Relaxed structures: amorphous SiO2/HfO2 with an oxide layer of 50% Ho and 50% Mo

Each slab has the added oxide between SiO2 below and HfO2 above. Learned potentials melted, quenched and relaxed it. DFT then relaxed only its middle, for up to 12 steps.

A slab (Hf24Ho4Mo4O114Si24), relaxed in r2SCAN:
170
Lattice="10.5 0 0 0 10.5 0 0 0 30" pbc="T T F"
O 3.003 5.303 5.242
O 2.218 7.992 5.275
O 0.328 6.162 5.475
O 0.389 10.054 5.512
O 3.007 0.001 5.805
O 3.948 2.685 5.796
Si 1.937 6.441 5.78
O 8.006 0.011 5.933
O 5.602 4.932 6.022
O 9.13 8.247 6.001
Si 1.809 9.397 6.037
Si 4.059 4.326 6.088
O 8.254 5.712 6.24
Si 9.46 9.825 6.296
Si 9.542 6.713 6.353
Si 3.913 1.186 6.514
O 5.473 0.71 6.67
Si 6.841 5.403 7.019
Si 6.946 0.243 7.176
O 2.064 6.485 7.405
O 3.537 4.511 7.569
O 1.465 8.93 7.6
O 6.519 6.773 7.843
O 9.767 10.467 7.786
O 10.076 6.903 7.88
O 3.166 1.264 7.96
O 6.835 9.361 8.046
O 7.665 1.368 8.127
O 7.048 4.171 8.075
Si 1.074 7.456 8.24
Si 9.141 1.09 8.802
O 4.071 6.849 8.778
Si 6.793 7.977 8.902
O 10.055 2.446 9.038
Si 3.743 5.267 8.97
Si 3.195 0.516 9.431
O 3.519 9.427 9.396
Si 6.553 4.205 9.63
O 9.707 5.071 9.641
O 8.221 7.58 9.616
O 4.982 4.468 9.667
O 1.109 7.648 9.809
Si 4.126 8.008 9.907
O 1.759 0.822 10.142
O 2.581 5.204 10.084
O 5.727 8.21 10.092
O 8.96 0.404 10.236
Si 10.144 3.616 10.158
Si 8.679 6.201 10.37
O 4.289 1.124 10.512
O 6.918 2.871 10.505
O 7.267 5.385 10.478
O 1.063 3.312 10.889
O 3.464 7.381 11.239
Si 1.384 1.792 11.403
O 9.216 3.441 11.534
Si 2.817 5.893 11.565
Si 9.25 0.343 11.823
O 9.364 6.506 11.777
Ho 0.518 8.107 11.782
Si 7.735 2.865 11.914
O 0.093 1.196 12.142
Si 4.124 1.37 12.114
O 7.958 1.28 12.425
O 2.635 1.896 12.409
O 3.888 4.987 12.353
O 1.451 6.112 12.406
O 9.328 9.393 12.381
O 5.255 2.33 12.739
O 2 9.262 12.825
O 4.373 0.004 13.046
O 7.325 3.742 13.182
Ho 10.209 4.991 13.254
O 6.268 6.29 13.384
Hf 5.364 4.409 13.452
O 4.259 8.011 13.692
Si 3.302 9.344 13.701
Ho 6.454 0.653 14.038
O 0.948 3.606 14.314
O 6.648 9.005 14.479
Mo 5.811 7.468 14.645
O 9.54 6.01 14.954
O 4.739 4.862 15.201
O 3.037 9.68 15.28
O 5.103 1.838 15.361
O 7.854 0.973 15.597
Si 0.953 3.077 15.795
O 10.126 2.151 16.052
O 6.577 6.602 16.076
O 4.417 7.53 16.089
O 2.25 2.061 16.192
O 0.981 7.666 16.543
Mo 4.015 2.082 16.713
O 7.505 3.428 16.664
Hf 9.718 6.819 16.659
Hf 2.73 8.408 16.802
Mo 8.457 2.056 16.898
O 0.986 4.235 16.936
Hf 4.91 5.736 17.033
O 8.559 8.343 17.08
O 4.246 3.661 17.365
O 4.566 1.007 17.99
O 3.262 6.719 18.069
O 7.675 0.948 18.248
O 2.173 9.861 18.171
O 9.519 2.894 18.453
O 9.695 5.799 18.494
O 5.959 5.251 18.645
O 9.993 0.065 18.714
Hf 8.226 9.344 18.697
Hf 0.483 4.206 18.853
O 6.178 9.513 18.939
O 2.498 4.448 19.271
O 9.983 8.334 19.488
Mo 0.948 9.572 19.463
Hf 5.974 1.012 19.766
Hf 2.863 6.401 20.03
O 7.224 2.643 20.133
O 7.705 7.836 20.137
O 1.798 8.148 20.142
Ho 9.31 1.647 20.217
O 4.633 2.571 20.163
O 0.926 2.754 20.305
Hf 6.135 4.273 20.286
Hf 9.326 6.595 20.357
O 4.454 7.456 20.389
O 0.702 5.603 20.722
Hf 5.901 8.599 20.712
O 7.729 0.07 20.811
Hf 2.853 3.18 20.764
O 0.934 0.154 20.862
O 7.867 5.26 20.888
O 4.742 10.366 20.912
O 4.196 4.947 20.974
O 2.602 1.499 22.523
O 6.099 1.499 22.519
O 9.6 1.501 22.52
O 2.602 6.746 22.506
O 6.106 6.75 22.505
O 9.609 6.747 22.504
O 2.605 4.217 22.706
O 6.104 4.22 22.698
O 9.604 4.219 22.704
O 2.603 9.471 22.71
O 6.102 9.473 22.714
O 9.605 9.473 22.708
Hf 0.854 0.087 23.002
Hf 4.353 0.088 23.006
Hf 7.854 0.088 23.003
Hf 0.855 5.334 22.986
Hf 4.354 5.336 22.985
Hf 7.854 5.337 22.984
Hf 2.604 2.752 24.104
Hf 6.103 2.755 24.099
Hf 9.602 2.753 24.102
Hf 2.603 7.995 24.094
Hf 6.104 7.997 24.096
Hf 9.606 7.996 24.092
O 0.849 1.454 24.477
O 4.355 1.457 24.48
O 7.851 1.459 24.475
O 0.854 3.897 24.52
O 4.355 3.901 24.52
O 7.851 3.903 24.518
O 0.853 6.698 24.462
O 4.357 6.703 24.457
O 7.856 6.704 24.457
O 0.854 9.14 24.524
O 4.35 9.144 24.529
O 7.857 9.145 24.524

A slab (Hf24Ho4Mo4O114Si24), relaxed in r2SCAN:
170
Lattice="10.5 0 0 0 10.5 0 0 0 30" pbc="T T F"
O 5.545 3.432 5.332
O 0.218 3.483 5.327
O 7.656 1.917 5.401
O 2.867 2.865 5.365
O 0.972 0.906 5.464
O 0.403 8.743 5.521
O 8.999 10.304 5.52
O 10.279 6.094 5.638
O 8.203 4.44 5.737
Si 1.363 2.436 5.854
Si 7.058 3.302 5.949
Si 0.024 10.211 6.042
Si 9.795 4.607 6.088
O 2.228 7.192 6.05
Si 4.264 2.882 6.211
Si 7.805 0.562 6.266
Si 0.621 7.326 6.261
O 6.435 10.212 6.261
O 4.045 9.175 6.511
O 4.459 1.349 6.74
Si 5.028 10.358 7.044
Si 3.308 7.849 7.059
O 4.31 6.599 7.349
O 1.403 2.57 7.476
O 6.815 3.069 7.52
O 4.238 3.925 7.469
O 10.083 4.404 7.699
O 0.079 10.281 7.679
O 8.265 0.832 7.811
O 0.199 7.421 7.845
O 2.075 5.135 7.881
Si 3.682 5.298 8.102
Si 1.043 3.939 8.275
O 2.537 8.238 8.448
O 5.268 10.115 8.623
Si 9.358 0.05 8.732
O 8.46 9.186 9.034
Si 6.75 3.227 9.145
Si 1.153 7.723 9.118
O 6.509 4.823 9.261
O 5.688 2.034 9.545
O 4.182 5.663 9.616
O 0.852 3.607 9.815
Si 5.396 0.495 9.964
O 9.878 0.863 10.016
O 6.487 7.408 9.991
O 1.418 6.468 10.129
O 0.403 8.767 10.114
Si 5.729 5.904 10.202
Si 7.494 8.666 10.226
O 7.844 2.979 10.359
O 6.663 10.047 10.711
O 4.388 0.407 11.184
O 3.061 3.262 11.222
Si 1.511 3.42 11.258
O 8.546 8.415 11.456
Si 10.035 1.011 11.627
Si 10.161 8.634 11.572
O 5.713 5.458 11.718
Si 1.49 6.419 11.752
O 0.541 2.281 12.014
Si 7.723 2.731 11.991
O 1.077 4.817 12.141
O 8.584 1.332 12.261
O 0.244 7.323 12.323
O 10.483 10.082 12.254
O 2.863 6.88 12.375
O 6.217 2.323 12.49
Ho 4.554 3.883 12.592
Ho 5.761 10.486 12.741
O 8.47 3.846 12.871
O 4.724 8.74 13.593
Ho 10.296 4.042 13.866
O 3.056 3.187 14.079
O 3.881 5.578 14.187
Mo 3.509 7.584 14.215
O 2.051 8.421 14.322
O 7.578 7.396 14.588
O 6.638 0.125 14.791
Si 3.028 4.462 15.026
O 0.339 2.321 15.18
O 1.487 5.07 15.208
O 9.351 5.367 15.437
O 6.108 5.37 15.7
O 5.84 2.574 15.782
Mo 7.688 6.191 15.755
O 3.774 7.442 16.029
Mo 6.134 0.91 16.261
O 3.639 4.234 16.497
O 0.421 7.827 16.623
O 0.147 0.119 16.681
O 4.559 0.24 16.734
Hf 0.55 5.832 16.83
Mo 0.57 1.963 16.878
O 0.038 3.737 17.345
Hf 5.439 4.089 17.253
O 7.942 7.025 17.311
O 7.496 0.809 17.428
O 2.214 1.791 17.407
O 7.509 4.049 17.368
Si 0.627 9.218 17.383
O 2.122 9.36 18.036
O 1.947 5.858 18.22
Ho 3.564 7.358 18.224
O 4.962 2.196 18.513
O 5.098 5.706 18.486
Hf 3.638 0.447 18.673
O 10.105 1.825 18.666
O 9.992 5.822 18.693
O 10.15 9.174 18.74
Hf 8.836 3.918 18.761
O 4.66 9.236 18.809
O 7.606 9.125 18.992
Hf 8.512 0.435 19.276
Hf 8.545 7.312 19.319
O 7.75 2.436 19.611
O 7.725 5.366 19.684
O 1.974 0.546 20.028
Hf 1.015 5.678 20.139
O 1.96 3.877 20.209
O 1.989 7.518 20.185
Hf 5.909 2.126 20.335
Hf 6.001 9.129 20.325
Hf 0.843 2.289 20.378
Hf 5.874 5.789 20.362
Hf 0.955 9.195 20.358
O 4.574 0.532 20.64
O 7.071 0.369 20.659
O 9.963 3.885 20.683
O 4.659 7.406 20.75
O 7.127 7.461 20.712
O 9.944 0.378 20.809
O 5.089 3.937 20.802
O 9.986 7.497 20.773
O 0.623 2.189 22.43
O 5.872 2.188 22.428
O 0.625 5.69 22.431
O 5.874 5.69 22.43
O 0.624 9.188 22.429
O 5.874 9.188 22.43
O 3.345 2.187 22.624
O 8.596 2.186 22.623
O 3.345 5.685 22.625
O 8.596 5.686 22.625
O 3.346 9.184 22.625
O 8.595 9.186 22.625
Hf 4.459 0.436 22.912
Hf 9.709 0.436 22.912
Hf 4.459 3.935 22.913
Hf 9.711 3.935 22.913
Hf 4.46 7.435 22.914
Hf 9.71 7.437 22.913
Hf 1.873 2.184 24.013
Hf 7.123 2.184 24.013
Hf 1.873 5.684 24.015
Hf 7.124 5.684 24.015
Hf 1.874 9.183 24.015
Hf 7.123 9.184 24.013
O 0.578 0.438 24.386
O 3.019 0.434 24.435
O 5.827 0.439 24.386
O 8.269 0.434 24.436
O 0.577 3.938 24.387
O 3.019 3.934 24.439
O 5.828 3.938 24.385
O 8.269 3.934 24.438
O 0.577 7.44 24.389
O 3.018 7.432 24.438
O 5.827 7.438 24.388
O 8.268 7.434 24.437

A slab (Hf24Ho4Mo4O114Si24), relaxed in r2SCAN:
170
Lattice="10.5 0 0 0 10.5 0 0 0 30" pbc="T T F"
O 1.528 5.65 5.296
O 10.086 7.745 5.395
O 4.692 8.739 5.437
O 2.846 0.21 5.545
O 2.357 2.89 5.497
O 7.409 8.107 5.484
O 0.362 1.265 5.571
O 3.949 4.829 5.921
O 2.122 8.178 5.916
Si 0.961 7.053 5.978
O 8.904 10.155 5.965
Si 1.901 1.433 6.059
Si 2.369 4.428 6.051
Si 8.849 8.543 6.117
Si 3.306 9.261 6.143
O 8.444 2.309 6.197
O 6.804 4.389 6.21
Si 5.981 8.136 6.247
Si 9.491 1.085 6.417
Si 5.364 5.053 6.691
O 5.612 6.641 6.731
Si 8.04 3.655 7.02
O 9.398 4.539 7.272
O 1.598 4.3 7.506
O 0.579 6.617 7.495
O 6.166 9.104 7.555
O 1.927 1.31 7.692
O 8.875 8.168 7.691
O 3.611 9.394 7.743
O 9.86 1.13 8.004
Si 0.256 5.11 8.01
O 5.057 4.369 8.122
O 7.438 3.297 8.497
Si 4.966 9.235 8.634
Si 0.757 1.27 8.809
O 5.066 7.704 9.133
Si 8.965 8.813 9.133
Si 5.969 3.245 9.321
O 8.127 10.08 9.456
O 0.115 5.019 9.61
O 6.338 1.597 9.718
O 0.867 2.546 9.739
O 0.588 10.439 9.774
O 4.333 3.034 9.968
O 4.71 10.034 10.036
O 9.677 7.787 10.075
O 3.922 5.774 10.2
Si 7.478 0.777 10.503
Si 0.636 3.867 10.618
Si 4.825 7.062 10.553
Si 3.714 4.272 10.721
O 6.508 4.012 10.768
O 8.686 1.742 11.005
O 2.141 4.241 11.16
O 6.273 6.889 11.253
Si 0.876 10.33 11.408
O 3.902 8 11.505
Si 3.973 9.657 11.484
O 2.448 10.155 11.461
Si 10.109 7.578 11.682
O 7.102 10.375 11.744
O 10.166 3.615 11.871
O 0.82 6.61 12.015
O 0.023 9.112 12.051
O 0.436 1.148 12.204
O 4.399 4.493 12.243
Si 9.612 2.109 12.297
Si 6.051 4.216 12.279
O 8.737 7.066 12.332
Si 7.157 6.876 12.641
O 4.564 10.181 12.86
O 6.885 5.319 13.11
Ho 2.358 5.701 13.101
O 6.09 2.965 13.393
O 1.781 3.61 13.721
O 6.718 7.934 13.722
Ho 6.496 10.029 13.685
O 8.994 2.022 13.765
O 3.372 7.45 14.219
O 4.335 4.744 14.911
Mo 5.286 3.341 15.03
O 1.307 5.679 15.044
O 1.936 9.68 15.062
Mo 1.132 3.514 15.341
O 4.239 1.985 15.43
Mo 3.372 8.703 15.404
O 7.016 0.769 15.499
O 0.787 1.717 15.52
O 5.01 9.382 15.498
O 9.979 3.915 15.833
Ho 8.817 1.797 15.941
O 6.357 3.465 16.466
O 2.369 3.783 16.639
Hf 1.339 0.32 16.829
Ho 5.403 0.694 16.858
Hf 1.364 6.275 16.86
O 2.905 7.606 16.921
O 9.893 10.459 17.077
O 0.018 7.573 17.208
O 3.273 10.152 17.15
O 1.617 1.767 18.241
O 7.743 1.988 18.161
O 4.617 2.181 18.416
O 1.437 5.087 18.509
Hf 9.726 8.894 18.524
O 4.599 4.711 18.595
O 8.007 4.806 18.575
O 7.891 7.573 18.632
Hf 2.901 3.44 18.746
Hf 6.511 3.55 18.696
O 1.257 9.645 18.707
O 7.849 9.922 18.68
O 5.044 7.621 18.771
Hf 3.277 8.922 18.81
O 5.151 10.024 18.784
Mo 6.553 8.629 19.39
O 2.774 7.243 19.868
O 10.071 7.301 19.895
Hf 8.241 1.061 19.989
Hf 1.09 0.882 20.084
O 9.986 1.999 20.088
Hf 4.597 6.005 20.109
Hf 8.325 5.983 20.071
Hf 4.688 1.082 20.205
Hf 1.088 6.057 20.23
O 6.451 2.159 20.334
O 2.901 2.117 20.36
O 9.866 10.013 20.434
O 6.381 4.892 20.535
O 3.135 10.039 20.516
O 2.957 4.763 20.588
O 9.949 4.876 20.668
O 6.574 7.466 20.743
O 6.532 10.036 20.696
O 1.208 0.706 22.26
O 4.709 0.705 22.262
O 8.211 0.707 22.262
O 1.211 5.954 22.26
O 4.71 5.955 22.257
O 8.209 5.957 22.259
O 1.214 3.429 22.456
O 4.712 3.428 22.457
O 8.211 3.43 22.455
O 1.216 8.68 22.458
O 4.712 8.678 22.457
O 8.212 8.68 22.456
Hf 2.962 4.543 22.744
Hf 6.462 4.544 22.743
Hf 9.963 4.543 22.742
Hf 2.964 9.793 22.747
Hf 6.462 9.794 22.747
Hf 9.964 9.793 22.744
Hf 1.212 1.957 23.845
Hf 4.712 1.958 23.846
Hf 8.212 1.958 23.845
Hf 1.213 7.207 23.844
Hf 4.712 7.206 23.844
Hf 8.211 7.208 23.844
O 2.96 0.665 24.217
O 6.462 0.665 24.217
O 9.962 0.661 24.217
O 2.964 5.915 24.214
O 6.46 5.914 24.214
O 9.961 5.912 24.214
O 2.962 3.106 24.274
O 6.463 3.106 24.271
O 9.962 3.103 24.267
O 2.963 8.355 24.276
O 6.462 8.355 24.272
O 9.963 8.352 24.267

A slab (Hf24Ho4Mo4O114Si24), relaxed in r2SCAN:
170
Lattice="10.5 0 0 0 10.5 0 0 0 30" pbc="T T F"
O 2.196 9.582 5.191
O 3.457 1.497 5.331
O 4.907 9.695 5.35
O 2.229 6.995 5.476
O 3.56 4.339 5.574
O 10.252 8.343 5.707
Si 3.481 10.419 5.762
Si 1.383 8.343 5.91
O 7.583 8.795 5.961
Si 2.72 5.62 6.24
Si 3.714 2.834 6.26
Si 6.082 9.27 6.426
O 9.355 0.16 6.547
O 10.402 2.577 6.471
O 1.267 4.969 6.561
Si 9.071 9.065 6.618
O 5.261 2.635 6.781
O 6.335 0.138 7.242
Si 0.986 3.529 7.235
Si 9.438 1.567 7.327
O 5.471 8.047 7.29
O 2.467 2.821 7.357
O 3.37 10.364 7.402
O 7.912 2.169 7.48
O 3.667 6.087 7.487
O 1.453 8.596 7.516
Si 6.341 1.71 7.597
O 9.073 8.654 8.206
Si 4.519 7.212 8.299
Si 2.511 9.425 8.42
O 0.241 3.894 8.608
O 10.253 1.353 8.721
O 9.43 6.233 8.947
O 3.45 8.221 9.01
O 5.781 1.769 9.136
O 5.601 6.611 9.391
Si 9.331 7.738 9.442
O 1.781 10.365 9.509
Si 10.08 4.926 9.672
Si 0.438 0.642 9.99
O 0.339 7.949 10.014
O 7.951 7.893 10.295
O 8.926 4.055 10.43
Si 6.557 7.099 10.649
Si 5.822 1.9 10.736
O 9.886 10.152 10.747
O 0.55 5.555 10.822
O 6.454 3.352 11.03
O 0.773 1.762 11.139
O 6.775 0.716 11.322
Si 0.864 7.101 11.323
Si 7.694 4.234 11.457
O 7.268 5.823 11.491
O 4.426 1.905 11.567
O 5.696 7.891 11.688
O 2.322 7.327 11.824
Si 9.852 9.527 12.256
O 10.251 7.921 12.362
O 3.167 10.25 12.359
O 8.307 9.497 12.711
Si 7.12 0.089 12.771
Si 3.642 1.178 12.803
Si 0.763 1.617 12.757
Ho 3.935 8.32 12.776
O 8.1 4.052 13.011
O 0.204 0.126 13.136
O 2.257 2.017 13.286
O 0.155 5.519 13.413
Ho 8.636 6.27 13.534
O 5.866 9.939 13.504
O 10.39 2.746 13.58
O 7.731 1.323 13.688
O 4.133 6.495 14.216
O 4.362 1.375 14.273
Si 0.212 4.216 14.309
Mo 8.124 2.8 14.757
O 9.29 7.976 14.833
O 6.81 6.002 14.913
O 3.784 9.007 14.98
O 9.284 4.47 15.202
O 6.611 3.197 15.314
Hf 5.18 10.283 15.411
O 1.327 4.099 15.458
Mo 5.121 5.867 15.489
Ho 3.043 2.591 15.703
O 4.404 4.293 15.835
O 6.827 8.944 15.763
O 8.814 2.058 16.176
Mo 8.456 8.502 16.279
O 1.479 9.644 16.505
Hf 2.882 8.364 16.758
O 4.319 1.27 16.861
O 4.798 6.866 16.953
O 9.249 9.882 17.017
Ho 0.038 5.354 17.061
O 1.602 6.808 17.207
O 8.736 6.998 17.233
O 1.754 1.89 17.344
O 4.68 9.429 17.351
O 6.617 0.651 17.494
Si 5.096 0.395 18.014
Hf 0.639 10.086 18.257
Hf 8.168 1.669 18.397
O 0.199 3.723 18.623
O 7.355 3.357 18.745
O 2.593 8.848 18.741
O 10.152 1.265 18.752
O 6.907 5.947 18.942
O 6.889 8.496 18.916
O 2.999 3.439 19.014
Mo 1.491 2.439 19.06
O 10.249 6.025 19.102
O 10.36 8.492 19.063
O 3.414 6.303 19.193
Hf 5.314 7.083 19.185
Hf 1.514 7.092 19.467
Hf 8.555 7.221 19.467
O 4.835 0.319 19.598
O 1.916 0.632 19.711
O 7.692 0.767 20.038
Hf 6.895 4.371 20.459
Hf 10.182 4.53 20.624
Hf 3.555 4.717 20.612
Hf 3.189 9.748 20.553
Hf 6.802 9.691 20.568
O 1.58 5.528 20.787
O 5.261 5.811 20.759
O 4.929 8.533 20.811
O 1.257 2.938 20.9
O 8.523 5.752 20.853
O 5.071 3.326 20.988
O 8.628 3.252 21.035
O 1.823 8.357 21.031
O 8.329 8.465 21.016
O 3.29 4.381 22.672
O 6.792 4.383 22.671
O 10.291 4.382 22.671
O 3.287 9.629 22.653
O 6.789 9.63 22.655
O 10.29 9.63 22.653
O 3.295 1.857 22.861
O 6.794 1.859 22.863
O 10.292 1.859 22.862
O 3.292 7.104 22.856
O 6.791 7.104 22.855
O 10.291 7.104 22.854
Hf 1.542 8.222 23.138
Hf 5.042 8.221 23.137
Hf 8.542 8.22 23.138
Hf 1.544 2.973 23.157
Hf 5.043 2.973 23.158
Hf 8.542 2.975 23.157
Hf 3.293 0.383 24.241
Hf 6.793 0.384 24.242
Hf 10.293 0.384 24.241
Hf 3.291 5.641 24.252
Hf 6.791 5.641 24.252
Hf 10.291 5.64 24.251
O 1.54 4.349 24.626
O 5.041 4.349 24.626
O 8.54 4.349 24.627
O 1.543 9.596 24.606
O 5.04 9.595 24.605
O 8.545 9.593 24.606
O 1.543 1.534 24.677
O 5.045 1.533 24.68
O 8.543 1.533 24.679
O 1.54 6.79 24.671
O 5.041 6.791 24.673
O 8.541 6.79 24.673

A slab (Hf24Ho4Mo4O114Si24), relaxed in r2SCAN:
170
Lattice="10.5 0 0 0 10.5 0 0 0 30" pbc="T T F"
O 2.8 1.732 5.207
O 3.78 4.45 5.301
O 2.109 9.531 5.44
O 5.702 6.305 5.555
O 2.849 6.98 5.632
Si 3.501 2.99 5.99
Si 4.111 5.93 5.951
O 8.087 7.658 6.026
Si 2.239 0.499 6.138
O 0.204 7.961 6.338
Si 1.842 8.138 6.281
O 8.111 5.045 6.428
Si 7.133 6.383 6.428
O 4.866 2.257 6.48
O 9.102 10.183 6.543
O 0.777 1.049 6.565
Si 9.228 8.556 6.795
O 8.94 2.442 6.853
Si 9.775 1.052 7.152
O 2.535 3.349 7.254
O 3.264 0.193 7.419
Si 8.142 3.76 7.453
O 4.159 5.885 7.575
O 6.579 3.515 7.731
O 2.259 8.384 7.85
Si 5.511 2.351 7.954
O 6.653 6.576 7.97
O 4.837 8.443 7.984
Si 3.508 9.333 8.313
Si 5.133 6.892 8.418
O 8.918 8.432 8.386
O 6.283 1.079 8.6
O 9.939 0.973 8.772
Si 2.794 3.078 8.823
O 4.367 2.756 9.023
O 8.663 4.085 8.964
O 1.833 1.911 9.322
O 2.537 4.383 9.796
Si 0.553 1.157 9.908
Si 8.415 8.554 9.924
O 3.464 9.44 9.894
O 4.893 6.729 9.998
Si 6.923 0.855 10.093
O 7.849 10.05 10.112
O 1.087 10.217 10.361
O 7.821 2.114 10.514
Si 8.211 3.685 10.461
O 7.263 7.568 10.502
O 6.843 4.451 10.82
O 9.706 8.255 10.86
Si 2.392 9.632 11.084
O 5.732 0.689 11.181
O 10.453 1.788 11.235
Si 5.822 7.311 11.212
Si 2.798 4.551 11.429
O 9.417 4.079 11.48
O 4.33 3.96 11.635
O 5.19 8.662 11.82
O 1.694 8.408 11.897
O 1.616 3.599 12.044
Si 5.775 4.543 12.026
Si 0.09 3.129 12.127
O 3.294 10.492 12.111
Si 0.099 8.484 12.158
Si 4.914 10.218 12.159
O 2.748 5.874 12.318
O 5.779 6.158 12.368
O 10.215 9.878 12.962
O 7.541 9.016 13.089
O 6.351 3.696 13.306
O 10.178 7.39 13.31
O 5.243 0.036 13.724
O 10.247 2.829 13.66
Mo 8.675 9.836 14.03
O 8.056 0.953 14.397
O 4.051 4.064 14.495
Ho 3.085 6.011 14.477
O 3.854 8.082 14.52
O 0.883 5.413 14.746
Mo 10.302 6.739 15.041
Mo 5.655 3.574 15.074
Mo 4.351 9.663 15.128
Hf 9.372 2.397 15.318
O 8.86 8.898 15.524
O 7.612 3.353 15.596
O 8.774 6.1 15.603
O 2.919 10.493 15.714
O 5.243 2.124 16.026
O 5.823 5.007 16.121
O 10.121 0.835 16.226
O 0.817 7.632 16.165
O 5.482 9.478 16.38
O 3.305 6.207 16.726
O 9.777 3.776 16.783
Hf 7.868 4.849 17.14
O 1.627 2.732 17.214
Ho 1.701 0.634 17.512
Ho 8.739 10.164 17.536
Si 0.576 3.742 17.809
O 6.743 6.404 17.986
Hf 2.03 7.136 17.99
O 1.109 5.242 18.147
O 7.059 0.943 18.213
Hf 5.254 1.856 18.173
Ho 4.802 5.567 18.264
O 6.745 3.71 18.359
O 9.606 8.379 18.353
O 1.903 9.097 18.369
O 9.103 5.65 18.498
O 3.85 0.442 18.555
O 4.017 3.477 18.554
O 10.425 0.41 18.934
O 3.794 7.427 19.098
O 7.222 9.138 19.057
Hf 8.074 7.372 19.162
O 10.434 3.344 19.279
O 1.161 7.091 19.873
Hf 3.542 9.315 19.876
Hf 10.472 5.434 20.108
Hf 7.045 0.25 20.238
O 5.654 1.948 20.181
Hf 0.113 8.812 20.172
O 1.904 1.899 20.366
Hf 3.275 3.275 20.435
Hf 7.046 3.559 20.389
Hf 10.375 1.656 20.5
O 8.33 1.956 20.468
O 5.271 4.596 20.74
O 9.299 7.191 20.668
O 1.877 4.638 20.805
O 5.249 9.9 20.8
O 8.69 4.657 20.879
O 1.817 9.758 20.852
O 9.008 10.072 20.866
O 0.057 3.326 22.472
O 3.558 3.325 22.469
O 7.058 3.324 22.471
O 0.056 8.576 22.468
O 3.558 8.574 22.469
O 7.057 8.575 22.47
O 0.057 0.602 22.666
O 3.558 0.601 22.665
O 7.058 0.602 22.667
O 0.059 5.854 22.663
O 3.558 5.852 22.667
O 7.059 5.851 22.666
Hf 1.807 4.74 22.954
Hf 5.308 4.739 22.954
Hf 8.808 4.739 22.954
Hf 1.807 9.989 22.951
Hf 5.308 9.989 22.954
Hf 8.807 9.99 22.953
Hf 0.058 2.075 24.055
Hf 3.558 2.075 24.052
Hf 7.058 2.076 24.055
Hf 0.058 7.324 24.052
Hf 3.558 7.325 24.054
Hf 7.059 7.324 24.053
O 1.811 3.37 24.426
O 5.304 3.37 24.427
O 8.805 3.371 24.428
O 1.806 8.62 24.425
O 5.307 8.619 24.427
O 8.806 8.62 24.427
O 1.807 0.929 24.477
O 5.308 0.929 24.478
O 8.808 0.931 24.479
O 1.807 6.179 24.479
O 5.309 6.179 24.478
O 8.81 6.179 24.479
